Relaxed structures from a DFT study of Cu on Ru's site at the basal ⟨a⟩ edge dislocation in Ru (P63/mmc)

They can include metastable forms and reference structures, such as a clean host or a free molecule. Learned potentials proposed many of the starting structures, and made any amorphous part.

The defect in the dipole's cell (CuRu743), relaxed in PBEsol with the first 504 atoms held:
744
Lattice="41.8698 0 0 0.0729 25.5336 2.3305 0 0 9.3219" pbc="T T T"
Ru 9.901 5.577 0.554
Ru 4.471 1.298 0.74
Ru 15.733 1.311 0.733
Ru 7.262 1.406 0.698
Ru 10.095 1.443 0.69
Ru 12.938 1.419 0.696
Ru 4.173 5.471 0.749
Ru 16.022 5.474 0.738
Ru 7.103 5.578 0.681
Ru 13.245 5.621 0.669
Ru 35.215 0.752 0.82
Ru 37.989 0.869 0.803
Ru 21.319 1.009 0.784
Ru 40.768 1.008 0.784
Ru 1.676 1.15 0.764
Ru 18.534 1.159 0.763
Ru 29.698 4.915 0.788
Ru 32.416 4.92 0.789
Ru 26.981 4.971 0.786
Ru 35.134 4.976 0.785
Ru 24.264 5.072 0.781
Ru 37.849 5.077 0.781
Ru 21.541 5.201 0.775
Ru 40.57 5.202 0.775
Ru 1.43 5.335 0.768
Ru 18.815 5.339 0.767
Ru 8.628 3.496 1.405
Ru 11.547 3.532 1.365
Ru 0.19 3.17 1.537
Ru 20.036 3.173 1.536
Ru 2.963 3.311 1.514
Ru 17.249 3.324 1.504
Ru 5.788 3.47 1.456
Ru 14.428 3.473 1.461
Ru 31.063 7.032 1.546
Ru 25.691 7.139 1.548
Ru 28.376 7.061 1.546
Ru 33.751 7.065 1.547
Ru 36.436 7.144 1.549
Ru 38.963 11.541 1.546
Ru 28.304 2.821 1.577
Ru 31.051 2.791 1.58
Ru 33.801 2.825 1.576
Ru 25.554 2.906 1.566
Ru 36.548 2.911 1.566
Ru 22.799 3.031 1.552
Ru 39.3 3.033 1.553
Ru 23.013 7.254 1.551
Ru 39.115 7.257 1.551
Ru 20.35 7.39 1.56
Ru 41.782 7.389 1.557
Ru 2.553 7.53 1.575
Ru 17.712 7.539 1.58
Ru 5.15 7.698 1.622
Ru 15.136 7.723 1.636
Ru 41.578 11.687 1.561
Ru 2.316 11.837 1.58
Ru 17.971 11.848 1.583
Ru 4.92 11.984 1.602
Ru 15.368 11.998 1.605
Ru 7.533 12.089 1.621
Ru 10.146 12.115 1.636
Ru 12.755 12.094 1.623
Ru 41.43 16 1.55
Ru 2.19 16.139 1.56
Ru 4.835 16.262 1.568
Ru 7.493 16.35 1.574
Ru 15.468 16.273 1.569
Ru 10.153 16.38 1.577
Ru 12.812 16.356 1.575
Ru 7.663 7.888 1.708
Ru 12.62 7.874 1.74
Ru 10.159 7.818 1.769
Ru 11.422 5.6 2.842
Ru 8.68 5.588 2.918
Ru 8.665 1.425 3.028
Ru 11.523 1.447 3.008
Ru 14.332 1.374 3.049
Ru 5.598 5.536 3.048
Ru 36.601 0.806 3.144
Ru 39.378 0.937 3.123
Ru 0.287 1.079 3.105
Ru 19.927 1.083 3.104
Ru 3.072 1.224 3.084
Ru 17.135 1.235 3.081
Ru 5.876 1.366 3.051
Ru 28.34 4.937 3.118
Ru 31.057 4.91 3.119
Ru 33.775 4.941 3.117
Ru 25.622 5.018 3.114
Ru 36.492 5.023 3.114
Ru 22.904 5.135 3.109
Ru 39.209 5.138 3.109
Ru 0.062 5.268 3.103
Ru 20.179 5.269 3.102
Ru 2.804 5.402 3.094
Ru 17.424 5.408 3.087
Ru 14.637 5.551 3.055
Ru 36.386 9.271 3.089
Ru 39.031 9.393 3.096
Ru 20.483 9.535 3.108
Ru 41.662 9.532 3.106
Ru 2.405 9.682 3.123
Ru 17.877 9.694 3.126
Ru 38.906 13.695 3.076
Ru 41.514 13.845 3.095
Ru 2.259 13.991 3.11
Ru 18.035 14.002 3.112
Ru 4.883 14.128 3.126
Ru 15.413 14.139 3.127
Ru 7.516 14.218 3.138
Ru 12.781 14.225 3.141
Ru 10.149 14.255 3.145
Ru 41.309 18.143 3.099
Ru 2.106 18.274 3.105
Ru 4.784 18.389 3.108
Ru 15.529 18.399 3.109
Ru 7.47 18.469 3.11
Ru 10.157 18.503 3.111
Ru 12.845 18.476 3.11
Ru 38.25 22.219 3.148
Ru 41.029 22.362 3.119
Ru 1.918 22.499 3.104
Ru 18.419 22.509 3.104
Ru 4.67 22.621 3.091
Ru 15.664 22.633 3.09
Ru 7.418 22.709 3.08
Ru 10.166 22.745 3.076
Ru 12.916 22.717 3.08
Ru 4.992 9.849 3.151
Ru 15.295 9.866 3.158
Ru 7.577 9.971 3.202
Ru 10.145 9.992 3.228
Ru 12.716 9.982 3.209
Ru 10.095 3.496 3.707
Ru 12.965 3.523 3.729
Ru 4.374 3.387 3.818
Ru 15.847 3.402 3.819
Ru 7.219 3.535 3.766
Ru 6.004 24.78 3.836
Ru 14.339 24.794 3.835
Ru 8.776 24.852 3.818
Ru 11.563 24.857 3.816
Ru 29.679 2.797 3.911
Ru 32.426 2.8 3.909
Ru 26.929 2.857 3.902
Ru 35.174 2.863 3.902
Ru 24.178 2.965 3.89
Ru 37.924 2.969 3.89
Ru 21.42 3.101 3.875
Ru 40.679 3.101 3.876
Ru 1.574 3.241 3.858
Ru 18.645 3.248 3.851
Ru 29.719 7.038 3.877
Ru 32.407 7.041 3.877
Ru 27.032 7.095 3.877
Ru 35.094 7.098 3.878
Ru 24.351 7.192 3.88
Ru 37.776 7.198 3.88
Ru 21.679 7.32 3.885
Ru 40.451 7.322 3.884
Ru 1.236 7.458 3.894
Ru 19.028 7.463 3.896
Ru 3.858 7.61 3.922
Ru 16.419 7.627 3.931
Ru 37.652 11.47 3.869
Ru 40.271 11.614 3.884
Ru 1.012 11.762 3.901
Ru 19.273 11.769 3.903
Ru 3.618 11.914 3.922
Ru 16.671 11.926 3.925
Ru 6.225 12.043 3.942
Ru 14.065 12.057 3.946
Ru 40.121 15.926 3.873
Ru 0.873 16.07 3.886
Ru 3.511 16.205 3.895
Ru 16.792 16.215 3.895
Ru 6.163 16.311 3.901
Ru 14.141 16.321 3.902
Ru 8.823 16.374 3.906
Ru 11.482 16.376 3.906
Ru 39.795 20.197 3.889
Ru 0.649 20.329 3.881
Ru 3.369 20.455 3.876
Ru 16.955 20.466 3.876
Ru 6.086 20.557 3.871
Ru 8.803 20.618 3.868
Ru 11.521 20.618 3.868
Ru 14.239 20.567 3.871
Ru 39.541 24.381 3.892
Ru 0.451 24.524 3.873
Ru 19.899 24.53 3.872
Ru 3.228 24.663 3.855
Ru 17.116 24.674 3.852
Ru 6.408 7.809 3.983
Ru 13.884 7.835 4.021
Ru 8.841 12.116 3.961
Ru 11.449 12.112 3.962
Ru 8.9 7.882 4.086
Ru 11.399 7.853 4.086
Ru 10.269 5.571 5.209
Ru 13.051 5.58 5.301
Ru 21.319 1.009 5.445
Ru 40.768 1.008 5.445
Ru 1.677 1.151 5.426
Ru 18.533 1.158 5.423
Ru 4.471 1.296 5.399
Ru 15.732 1.314 5.398
Ru 7.263 1.408 5.362
Ru 10.099 1.441 5.35
Ru 12.938 1.415 5.354
Ru 29.699 4.918 5.45
Ru 32.417 4.917 5.449
Ru 26.981 4.971 5.446
Ru 35.133 4.976 5.447
Ru 24.264 5.072 5.442
Ru 37.85 5.078 5.442
Ru 21.542 5.2 5.436
Ru 40.57 5.203 5.437
Ru 1.424 5.335 5.429
Ru 18.805 5.34 5.428
Ru 4.2 5.466 5.408
Ru 16.055 5.485 5.403
Ru 6.974 5.611 5.356
Ru 35.058 9.222 5.416
Ru 37.711 9.328 5.423
Ru 21.794 9.461 5.431
Ru 40.349 9.462 5.431
Ru 1.101 9.605 5.444
Ru 19.177 9.613 5.447
Ru 40.21 13.77 5.416
Ru 0.951 13.918 5.433
Ru 3.57 14.062 5.449
Ru 39.986 18.074 5.423
Ru 0.77 18.21 5.434
Ru 3.444 18.335 5.437
Ru 16.87 18.346 5.438
Ru 6.126 18.435 5.439
Ru 14.188 18.442 5.44
Ru 8.813 18.493 5.441
Ru 11.502 18.498 5.441
Ru 0.54 22.431 5.442
Ru 3.295 22.563 5.428
Ru 17.041 22.574 5.428
Ru 6.044 22.671 5.416
Ru 8.793 22.734 5.408
Ru 11.54 22.739 5.406
Ru 14.29 22.681 5.415
Ru 35.215 0.753 5.481
Ru 37.99 0.869 5.463
Ru 3.703 9.761 5.466
Ru 16.585 9.782 5.469
Ru 6.28 9.925 5.505
Ru 14.003 9.938 5.516
Ru 16.725 14.076 5.45
Ru 6.198 14.183 5.463
Ru 8.833 14.246 5.474
Ru 14.098 14.19 5.466
Ru 11.465 14.251 5.474
Ru 39.644 22.291 5.46
Ru 8.864 9.995 5.552
Ru 11.425 9.997 5.553
Ru 8.654 3.524 6.037
Ru 5.778 3.46 6.131
Ru 11.563 3.492 6.06
Ru 14.411 3.491 6.104
Ru 10.173 24.868 6.145
Ru 28.303 2.821 6.237
Ru 31.052 2.791 6.241
Ru 33.8 2.825 6.238
Ru 25.555 2.905 6.227
Ru 36.549 2.911 6.227
Ru 22.8 3.03 6.213
Ru 39.301 3.033 6.214
Ru 0.189 3.17 6.199
Ru 20.034 3.174 6.195
Ru 2.968 3.313 6.171
Ru 17.253 3.323 6.17
Ru 31.063 7.032 6.207
Ru 25.691 7.139 6.209
Ru 28.375 7.061 6.207
Ru 33.75 7.065 6.208
Ru 36.436 7.144 6.209
Ru 23.013 7.254 6.212
Ru 39.115 7.258 6.212
Ru 20.35 7.39 6.219
Ru 41.782 7.389 6.219
Ru 2.556 7.528 6.234
Ru 17.717 7.541 6.242
Ru 38.963 11.541 6.207
Ru 41.578 11.687 6.222
Ru 2.316 11.837 6.241
Ru 17.971 11.849 6.244
Ru 41.43 15.999 6.211
Ru 2.19 16.139 6.221
Ru 4.835 16.262 6.229
Ru 7.493 16.349 6.235
Ru 15.468 16.273 6.23
Ru 10.152 16.38 6.238
Ru 12.812 16.356 6.235
Ru 41.158 20.264 6.215
Ru 2.01 20.394 6.209
Ru 4.727 20.509 6.204
Ru 15.597 20.52 6.204
Ru 7.445 20.594 6.2
Ru 10.162 20.626 6.198
Ru 12.879 20.6 6.2
Ru 38.146 24.308 6.234
Ru 40.931 24.453 6.213
Ru 1.84 24.595 6.194
Ru 18.507 24.604 6.193
Ru 4.617 24.726 6.174
Ru 15.727 24.736 6.174
Ru 7.388 24.823 6.159
Ru 12.949 24.831 6.153
Ru 5.148 7.696 6.282
Ru 15.139 7.734 6.302
Ru 4.92 11.984 6.263
Ru 15.369 11.998 6.266
Ru 7.533 12.088 6.28
Ru 10.145 12.115 6.297
Ru 12.755 12.094 6.286
Ru 10.139 7.82 6.431
Ru 7.669 7.877 6.381
Ru 12.633 7.89 6.387
Ru 8.727 5.606 7.514
Ru 11.46 5.591 7.553
Ru 3.073 1.223 7.745
Ru 17.135 1.237 7.741
Ru 5.872 1.363 7.715
Ru 8.673 1.441 7.674
Ru 11.529 1.432 7.689
Ru 14.325 1.382 7.705
Ru 5.578 5.539 7.727
Ru 14.614 5.551 7.693
Ru 38.906 13.695 7.737
Ru 7.418 22.709 7.742
Ru 10.167 22.744 7.737
Ru 12.915 22.716 7.74
Ru 36.601 0.808 7.803
Ru 39.378 0.937 7.785
Ru 0.286 1.079 7.766
Ru 19.926 1.083 7.765
Ru 28.34 4.937 7.779
Ru 31.057 4.91 7.78
Ru 33.775 4.941 7.779
Ru 25.622 5.018 7.775
Ru 36.492 5.023 7.775
Ru 22.904 5.135 7.77
Ru 39.209 5.138 7.77
Ru 0.06 5.268 7.764
Ru 20.178 5.269 7.763
Ru 2.807 5.401 7.752
Ru 17.427 5.41 7.752
Ru 36.386 9.271 7.75
Ru 39.031 9.393 7.757
Ru 20.483 9.535 7.768
Ru 41.662 9.532 7.768
Ru 2.405 9.682 7.783
Ru 17.878 9.694 7.788
Ru 4.992 9.846 7.812
Ru 15.296 9.871 7.82
Ru 41.515 13.844 7.756
Ru 2.259 13.991 7.771
Ru 18.035 14.002 7.772
Ru 4.883 14.127 7.786
Ru 15.413 14.14 7.789
Ru 7.516 14.219 7.8
Ru 12.781 14.225 7.801
Ru 10.149 14.255 7.806
Ru 41.309 18.143 7.761
Ru 2.105 18.275 7.767
Ru 4.785 18.389 7.769
Ru 15.53 18.399 7.77
Ru 7.469 18.47 7.771
Ru 10.158 18.503 7.772
Ru 12.845 18.476 7.771
Ru 38.255 22.221 7.804
Ru 41.028 22.362 7.781
Ru 1.919 22.499 7.765
Ru 18.419 22.508 7.765
Ru 4.671 22.622 7.751
Ru 15.664 22.633 7.752
Ru 7.572 9.978 7.861
Ru 10.147 9.992 7.889
Ru 12.711 9.979 7.872
Ru 7.233 3.523 8.403
Ru 10.09 3.501 8.373
Ru 12.978 3.547 8.415
Ru 21.419 3.101 8.536
Ru 40.678 3.101 8.538
Ru 1.576 3.241 8.517
Ru 18.647 3.249 8.515
Ru 4.365 3.387 8.488
Ru 15.836 3.402 8.469
Ru 29.719 7.039 8.538
Ru 32.407 7.04 8.538
Ru 27.032 7.094 8.539
Ru 35.094 7.1 8.539
Ru 24.351 7.193 8.541
Ru 37.776 7.197 8.541
Ru 21.679 7.32 8.545
Ru 40.451 7.322 8.545
Ru 37.652 11.469 8.53
Ru 40.271 11.614 8.545
Ru 40.12 15.926 8.534
Ru 0.873 16.071 8.547
Ru 39.789 20.197 8.549
Ru 0.649 20.33 8.542
Ru 3.37 20.455 8.537
Ru 16.956 20.466 8.537
Ru 6.086 20.557 8.532
Ru 8.803 20.615 8.529
Ru 11.521 20.622 8.529
Ru 14.238 20.566 8.532
Ru 0.45 24.524 8.534
Ru 19.899 24.531 8.533
Ru 3.229 24.663 8.515
Ru 17.116 24.675 8.513
Ru 6.003 24.781 8.498
Ru 8.778 24.85 8.479
Ru 14.338 24.793 8.495
Ru 11.565 24.858 8.479
Ru 29.678 2.797 8.571
Ru 32.425 2.8 8.572
Ru 26.929 2.857 8.563
Ru 35.175 2.863 8.563
Ru 24.178 2.964 8.551
Ru 37.923 2.969 8.551
Ru 1.237 7.458 8.554
Ru 19.03 7.463 8.559
Ru 3.858 7.607 8.583
Ru 16.42 7.631 8.595
Ru 1.012 11.762 8.562
Ru 19.273 11.769 8.564
Ru 3.618 11.912 8.583
Ru 16.671 11.928 8.587
Ru 6.224 12.047 8.604
Ru 8.841 12.112 8.62
Ru 11.449 12.118 8.625
Ru 14.064 12.053 8.607
Ru 3.511 16.204 8.556
Ru 16.792 16.216 8.557
Ru 6.163 16.312 8.562
Ru 14.141 16.32 8.564
Ru 8.823 16.373 8.567
Ru 11.483 16.377 8.567
Ru 39.541 24.382 8.554
Ru 6.411 7.811 8.66
Ru 13.888 7.837 8.66
Ru 8.905 7.877 8.739
Ru 11.405 7.865 8.753
Ru 35.058 9.221 10.077
Ru 37.71 9.328 10.084
Ru 21.794 9.461 10.093
Ru 40.349 9.461 10.092
Ru 1.102 9.605 10.105
Ru 19.177 9.613 10.107
Ru 3.701 9.763 10.126
Ru 16.581 9.779 10.133
Ru 40.21 13.77 10.077
Ru 0.951 13.918 10.094
Ru 3.57 14.063 10.11
Ru 16.725 14.075 10.112
Ru 6.198 14.181 10.124
Ru 8.833 14.248 10.134
Ru 11.465 14.249 10.136
Ru 14.098 14.192 10.126
Ru 39.985 18.074 10.086
Ru 0.77 18.21 10.094
Ru 3.444 18.335 10.098
Ru 16.87 18.346 10.099
Ru 6.126 18.434 10.101
Ru 14.188 18.444 10.101
Ru 8.813 18.495 10.102
Ru 11.502 18.497 10.102
Ru 39.642 22.291 10.123
Ru 0.54 22.431 10.102
Ru 3.295 22.563 10.089
Ru 17.041 22.575 10.089
Ru 6.044 22.671 10.077
Ru 8.793 22.735 10.068
Ru 11.541 22.739 10.069
Ru 14.289 22.68 10.076
Ru 6.283 9.923 10.167
Ru 14.004 9.938 10.177
Ru 8.863 10.001 10.21
Ru 11.424 9.991 10.218
Ru 4.617 24.724 10.837
Ru 15.725 24.739 10.833
Ru 7.392 24.823 10.816
Ru 12.953 24.833 10.817
Ru 10.167 24.869 10.807
Ru 41.159 20.264 10.876
Ru 2.01 20.394 10.87
Ru 4.728 20.509 10.865
Ru 15.597 20.52 10.865
Ru 7.445 20.593 10.861
Ru 10.162 20.626 10.859
Ru 12.88 20.6 10.861
Ru 38.145 24.309 10.896
Ru 40.932 24.453 10.874
Ru 1.84 24.595 10.855
Ru 18.506 24.604 10.854
Ru 26.879 0.747 0.821
Ru 29.654 0.676 0.838
Ru 32.439 0.683 0.837
Ru 24.102 0.864 0.803
Ru 31.065 15.551 1.431
Ru 28.439 11.311 1.517
Ru 31.072 11.29 1.512
Ru 33.705 11.315 1.518
Ru 25.809 11.409 1.531
Ru 36.339 11.406 1.532
Ru 23.187 11.539 1.548
Ru 28.519 15.557 1.474
Ru 33.648 15.554 1.457
Ru 25.939 15.679 1.511
Ru 36.227 15.687 1.506
Ru 23.353 15.848 1.536
Ru 38.816 15.85 1.534
Ru 20.576 11.692 1.564
Ru 20.743 16.005 1.553
Ru 18.114 16.15 1.562
Cu 28.595 17.695 2.917
Ru 31.074 17.692 2.899
Ru 33.53 17.659 2.922
Ru 28.465 13.442 3.035
Ru 31.075 13.411 3.027
Ru 33.688 13.447 3.039
Ru 26.122 17.817 3.036
Ru 36.072 17.84 3.039
Ru 25.49 0.802 3.142
Ru 22.711 0.936 3.124
Ru 28.408 9.19 3.082
Ru 31.068 9.153 3.08
Ru 33.728 9.185 3.083
Ru 25.752 9.264 3.088
Ru 23.11 9.39 3.096
Ru 25.853 13.54 3.06
Ru 36.3 13.55 3.055
Ru 23.253 13.693 3.078
Ru 20.648 13.85 3.097
Ru 23.537 18.002 3.078
Ru 38.663 18.003 3.083
Ru 20.875 18.149 3.101
Ru 18.21 18.285 3.107
Ru 23.963 22.217 3.146
Ru 21.185 22.365 3.123
Ru 28.269 0.705 3.163
Ru 31.044 0.666 3.169
Ru 33.828 0.709 3.158
Ru 26.806 22.041 3.209
Ru 29.644 22.037 3.25
Ru 35.438 22.073 3.184
Ru 32.559 22.002 3.28
Ru 29.756 11.28 3.845
Ru 32.389 11.288 3.845
Ru 29.783 15.516 3.767
Ru 32.351 15.544 3.766
Ru 27.232 15.579 3.816
Ru 34.936 15.612 3.811
Ru 27.122 11.345 3.855
Ru 35.023 11.35 3.855
Ru 24.496 11.463 3.87
Ru 21.881 11.615 3.885
Ru 24.648 15.762 3.854
Ru 37.516 15.772 3.851
Ru 22.053 15.931 3.874
Ru 19.431 16.079 3.888
Ru 25.163 20.055 3.915
Ru 37.019 20.068 3.909
Ru 22.416 20.196 3.89
Ru 19.679 20.338 3.883
Ru 25.486 24.223 3.917
Ru 36.745 24.236 3.918
Ru 22.684 24.381 3.894
Ru 28.167 19.934 4.023
Ru 34.258 19.909 3.955
Ru 28.278 24.122 3.958
Ru 31.115 24.086 3.964
Ru 33.951 24.122 3.952
Ru 30.903 19.944 4.095
Ru 29.814 17.674 5.227
Ru 32.315 17.66 5.221
Ru 27.332 17.695 5.337
Ru 34.81 17.721 5.341
Ru 27.08 9.213 5.417
Ru 29.737 9.159 5.412
Ru 32.398 9.16 5.412
Ru 24.429 9.324 5.423
Ru 29.774 13.417 5.357
Ru 32.38 13.42 5.357
Ru 27.155 13.47 5.379
Ru 34.995 13.491 5.376
Ru 24.552 13.617 5.396
Ru 37.603 13.618 5.396
Ru 21.951 13.771 5.417
Ru 19.343 13.926 5.435
Ru 24.806 17.915 5.394
Ru 37.36 17.923 5.394
Ru 22.198 18.076 5.428
Ru 19.546 18.218 5.434
Ru 19.799 22.438 5.442
Ru 26.879 0.744 5.481
Ru 29.655 0.679 5.498
Ru 32.441 0.68 5.498
Ru 24.102 0.865 5.464
Ru 33.994 21.994 5.544
Ru 25.368 22.137 5.495
Ru 36.843 22.146 5.499
Ru 22.572 22.291 5.465
Ru 28.238 22.007 5.572
Ru 31.114 22.031 5.6
Ru 28.507 15.548 6.113
Ru 31.076 15.542 6.091
Ru 33.642 15.565 6.117
Ru 28.439 11.317 6.179
Ru 31.073 11.276 6.175
Ru 33.706 11.316 6.18
Ru 25.807 11.398 6.195
Ru 36.338 11.405 6.192
Ru 23.187 11.539 6.208
Ru 20.576 11.692 6.224
Ru 25.926 15.673 6.172
Ru 36.228 15.684 6.166
Ru 23.347 15.847 6.199
Ru 38.816 15.85 6.194
Ru 20.741 16.005 6.213
Ru 18.113 16.15 6.223
Ru 23.793 20.131 6.232
Ru 38.414 20.13 6.223
Ru 21.041 20.27 6.216
Ru 18.316 20.403 6.21
Ru 24.082 24.304 6.236
Ru 21.291 24.456 6.213
Ru 26.58 19.991 6.259
Ru 35.616 19.998 6.268
Ru 29.69 24.082 6.306
Ru 32.548 24.107 6.286
Ru 26.885 24.165 6.265
Ru 35.339 24.166 6.265
Ru 29.744 19.939 6.448
Ru 32.527 19.947 6.388
Ru 31.046 17.714 7.538
Ru 33.552 17.646 7.615
Ru 28.602 17.654 7.586
Ru 28.409 9.181 7.744
Ru 31.068 9.156 7.742
Ru 33.728 9.185 7.745
Ru 28.465 13.446 7.699
Ru 31.074 13.42 7.683
Ru 33.687 13.446 7.698
Ru 25.855 13.543 7.719
Ru 36.301 13.549 7.716
Ru 23.253 13.692 7.74
Ru 26.105 17.82 7.683
Ru 36.068 17.835 7.691
Ru 23.518 18.002 7.746
Ru 38.667 18.001 7.743
Ru 28.264 0.705 7.82
Ru 31.05 0.666 7.83
Ru 33.824 0.709 7.823
Ru 25.493 0.801 7.806
Ru 22.711 0.935 7.785
Ru 25.753 9.267 7.75
Ru 23.109 9.39 7.758
Ru 20.648 13.849 7.758
Ru 20.876 18.149 7.761
Ru 18.209 18.284 7.768
Ru 23.967 22.215 7.813
Ru 21.182 22.366 7.782
Ru 29.667 21.998 7.945
Ru 32.588 22.037 7.907
Ru 26.788 22.067 7.852
Ru 35.431 22.063 7.859
Ru 29.797 15.542 8.432
Ru 32.355 15.531 8.43
Ru 27.123 11.347 8.516
Ru 29.757 11.288 8.504
Ru 32.388 11.289 8.506
Ru 35.023 11.353 8.515
Ru 24.496 11.466 8.531
Ru 21.881 11.615 8.547
Ru 27.221 15.6 8.475
Ru 34.936 15.611 8.471
Ru 24.647 15.763 8.518
Ru 37.519 15.769 8.514
Ru 22.049 15.928 8.537
Ru 19.43 16.079 8.548
Ru 19.679 20.337 8.543
Ru 27.968 19.919 8.64
Ru 34.119 19.957 8.63
Ru 25.198 20.063 8.578
Ru 37.048 20.06 8.567
Ru 22.406 20.2 8.553
Ru 28.281 24.118 8.618
Ru 31.12 24.088 8.624
Ru 33.953 24.125 8.619
Ru 25.483 24.229 8.583
Ru 36.746 24.234 8.577
Ru 22.684 24.38 8.554
Ru 31.34 19.948 8.753
Ru 29.836 17.703 9.858
Ru 32.319 17.656 9.91
Ru 29.771 13.415 10.019
Ru 32.378 13.428 10.023
Ru 27.162 13.489 10.039
Ru 34.997 13.486 10.036
Ru 27.359 17.709 9.986
Ru 34.81 17.721 9.978
Ru 27.079 9.216 10.077
Ru 29.738 9.158 10.073
Ru 32.397 9.164 10.073
Ru 24.43 9.324 10.085
Ru 24.555 13.616 10.06
Ru 37.603 13.621 10.058
Ru 21.952 13.772 10.08
Ru 19.343 13.927 10.096
Ru 24.816 17.914 10.066
Ru 37.361 17.924 10.057
Ru 22.201 18.077 10.087
Ru 19.546 18.218 10.097
Ru 22.569 22.291 10.124
Ru 19.8 22.438 10.104
Ru 28.228 21.991 10.217
Ru 33.979 22.006 10.234
Ru 25.381 22.136 10.17
Ru 36.852 22.145 10.151
Ru 31.109 22.02 10.261
Ru 26.593 19.977 10.941
Ru 35.643 19.992 10.91
Ru 23.792 20.132 10.888
Ru 38.411 20.131 10.887
Ru 21.042 20.268 10.879
Ru 18.317 20.403 10.871
Ru 29.684 24.106 10.947
Ru 26.89 24.155 10.932
Ru 35.343 24.168 10.924
Ru 24.082 24.303 10.897
Ru 21.291 24.456 10.874
Ru 32.537 24.085 10.963
Ru 29.724 19.946 11.057
Ru 32.461 19.924 11.123
